Relaxed structures: P2/c ZnWO4(010) on I41/a ZrGeO4(001)

1 cell of ZnWO4(010) on 1 of ZrGeO4(001), with [100] along [100]; the film is strained by +4.5% and −0.8% in the plane and −1.7% along its normal. The learned potential PET-MAD placed the film on the substrate, for up to three pairs of terminations. DFT then relaxed up to 6 Å on each side of the interface, with the rest of the substrate held and the rest of the film rigid, and the same atoms of each slab alone.

The interface (7 Ge, 60 O, 8 W, 8 Zn and 7 Zr atoms), relaxed in r2SCAN+rVV10:
90
Lattice="4.8685 0 0 0 4.8685 0 0 0 53.76" pbc="T T F"
O 1.043 1.234 7.019
O 3.822 3.633 7.019
Ge 0 4.867 7.753
Zr 2.433 2.433 7.981
O 3.622 0.885 8.691
O 1.246 3.982 8.691
O 1.318 1.591 9.721
O 3.55 3.276 9.721
Ge 0 2.434 10.545
Zr 2.434 4.867 10.536
O 4.026 1.128 11.397
O 0.843 3.741 11.396
O 1.594 1.137 12.319
O 3.275 3.732 12.319
Zr 0 0 13.187
Ge 2.434 2.434 13.187
O 3.732 1.594 14.054
O 1.137 3.275 14.054
O 1.137 0.84 14.957
O 3.732 4.028 14.957
Ge 2.434 0 15.825
Zr 0 2.434 15.825
O 3.275 1.297 16.693
O 1.594 3.571 16.693
O 0.84 1.297 17.595
O 4.028 3.571 17.595
Ge 0 0 18.463
Zr 2.434 2.434 18.463
O 3.571 0.84 19.331
O 1.297 4.028 19.331
O 1.302 1.595 20.243
O 3.568 3.274 20.244
Zr 2.436 0.001 21.108
Ge 0.001 2.435 21.1
O 4.028 1.137 21.956
O 0.844 3.732 21.957
O 1.584 1.117 22.908
O 3.289 3.752 22.907
Ge 2.438 2.434 23.742
Zr 0.002 0 23.751
O 3.746 1.595 24.561
O 1.13 3.275 24.561
O 1.212 0.747 25.711
O 3.667 4.127 25.71
Zn 0.005 2.437 26.121
W 2.438 0.002 26.804
O 3.464 1.518 27.303
O 1.42 3.353 27.304
O 1.409 0.903 28.457
O 3.481 3.964 28.456
W 2.448 2.434 28.935
Zn 0.012 4.867 29.632
O 3.685 1.701 30.004
O 1.208 3.167 30.003
O 1.2 0.713 31.339
O 3.698 4.152 31.339
Zn 0.015 2.433 31.689
W 2.448 4.864 32.414
O 3.473 1.542 32.867
O 1.427 3.318 32.864
O 1.427 0.884 34.059
O 3.474 3.974 34.059
W 2.451 2.429 34.511
Zn 0.017 4.867 35.237
O 3.7 1.716 35.588
O 1.199 3.147 35.583
O 1.2 0.713 36.931
O 3.698 4.152 36.931
Zn 0.015 2.433 37.281
W 2.448 4.864 38.007
O 3.473 1.542 38.46
O 1.427 3.318 38.456
O 1.427 0.884 39.652
O 3.474 3.974 39.651
W 2.451 2.429 40.104
Zn 0.017 4.867 40.83
O 3.7 1.716 41.181
O 1.199 3.147 41.175
O 1.21 0.729 42.507
O 3.693 4.133 42.507
Zn 0.016 2.432 42.89
W 2.449 4.863 43.569
O 3.481 1.516 44.05
O 1.425 3.342 44.045
O 1.407 0.924 45.224
O 3.506 3.929 45.224
W 2.462 2.425 45.754
Zn 0.025 4.858 46.179
O 3.627 1.538 46.767
O 1.29 3.312 46.761

The strained slab of P2/c ZnWO4(010) alone (32 O, 8 W and 8 Zn atoms), relaxed in r2SCAN+rVV10:
48
Lattice="4.8685 0 0 0 4.8685 0 0 0 34.56" pbc="T T F"
O 1.296 0.876 6.763
O 3.625 3.993 6.762
Zn 0.025 2.436 7.356
W 2.46 0 7.783
O 3.509 1.503 8.309
O 1.412 3.364 8.31
O 1.432 0.911 9.482
O 3.49 3.955 9.482
W 2.462 2.433 9.959
Zn 0.027 4.867 10.65
O 3.699 1.697 11.025
O 1.225 3.169 11.025
O 1.215 0.711 12.361
O 3.713 4.15 12.361
Zn 0.03 2.431 12.71
W 2.462 4.862 13.436
O 3.487 1.54 13.889
O 1.442 3.316 13.885
O 1.442 0.882 15.081
O 3.488 3.972 15.081
W 2.466 2.427 15.533
Zn 0.031 4.865 16.259
O 3.714 1.714 16.61
O 1.214 3.145 16.605
O 1.215 0.711 17.953
O 3.713 4.15 17.953
Zn 0.03 2.431 18.303
W 2.462 4.862 19.029
O 3.487 1.54 19.481
O 1.442 3.316 19.478
O 1.442 0.882 20.674
O 3.488 3.972 20.673
W 2.466 2.427 21.126
Zn 0.031 4.865 21.852
O 3.714 1.714 22.203
O 1.214 3.145 22.197
O 1.224 0.727 23.529
O 3.708 4.131 23.529
Zn 0.031 2.43 23.912
W 2.463 4.861 24.591
O 3.496 1.514 25.071
O 1.44 3.34 25.067
O 1.422 0.922 26.246
O 3.52 3.927 26.246
W 2.477 2.423 26.776
Zn 0.04 4.856 27.201
O 3.641 1.536 27.789
O 1.305 3.31 27.783
